Relaxed crystal structures

CuS2 (Pnma), relaxed in r2SCAN:
{"group": "Pnma", "cell": {"a": 9.448, "b": 3.744, "c": 6.409}, "sites": [["Cu", "4c", 0.174, 0.25, 0.1505], ["S", "4c", -0.0426, 0.25, 0.2866], ["S", "4c", 0.1888, 0.75, 0.948]]}

CuS2 (Pnma), no spin, relaxed in r2SCAN:
{"group": "Pnma", "cell": {"a": 9.387, "b": 3.758, "c": 6.442}, "sites": [["Cu", "4c", 0.1762, 0.25, 0.1505], ["S", "4c", 0.3105, 0.25, 0.4502], ["S", "4c", 0.4571, 0.25, 0.2161]]}

CuS2 (R-3m), relaxed in r2SCAN:
{"group": "R-3m", "cell": {"a": 3.657, "c": 13.34}, "sites": [["Cu", "3a", 0, 0, 0], ["S", "6c", 0, 0, 0.4241]]}

CuS2 (P-3), relaxed in r2SCAN:
{"group": "P-3", "cell": {"a": 6.556, "c": 10.444}, "sites": [["Cu", "6g", 0.6668, 0.0007, 0.0872], ["S", "6g", 0.3329, -0.0007, 0.1371], ["S", "6g", 0.3201, 0.2202, 0.4579]]}

CuS2 (P-3), relaxed in r2SCAN:
{"group": "P-3", "cell": {"a": 6.587, "c": 8.637}, "sites": [["Cu", "6g", 0.3384, 0.0152, 0.1974], ["S", "2c", 0, 0, 0.1208], ["S", "2d", "1/3", "2/3", 0.1482], ["S", "2d", "1/3", "2/3", 0.8984], ["S", "6g", 0.3391, 0.0909, 0.4554]]}

CuS2 (P42/mnm), relaxed in r2SCAN:
{"group": "P4_2/mnm", "cell": {"a": 5.392, "c": 8.423}, "sites": [["Cu", "4d", 0, 0.5, 0.25], ["S", "8j", 0.1909, 0.1909, 0.1194]]}

CuS2 (P42/mnm), relaxed in r2SCAN:
{"group": "P4_2/mnm", "cell": {"a": 5.253, "c": 9.727}, "sites": [["Cu", "4d", 0, 0.5, 0.25], ["S", "8j", 0.137, 0.137, 0.1519]]}
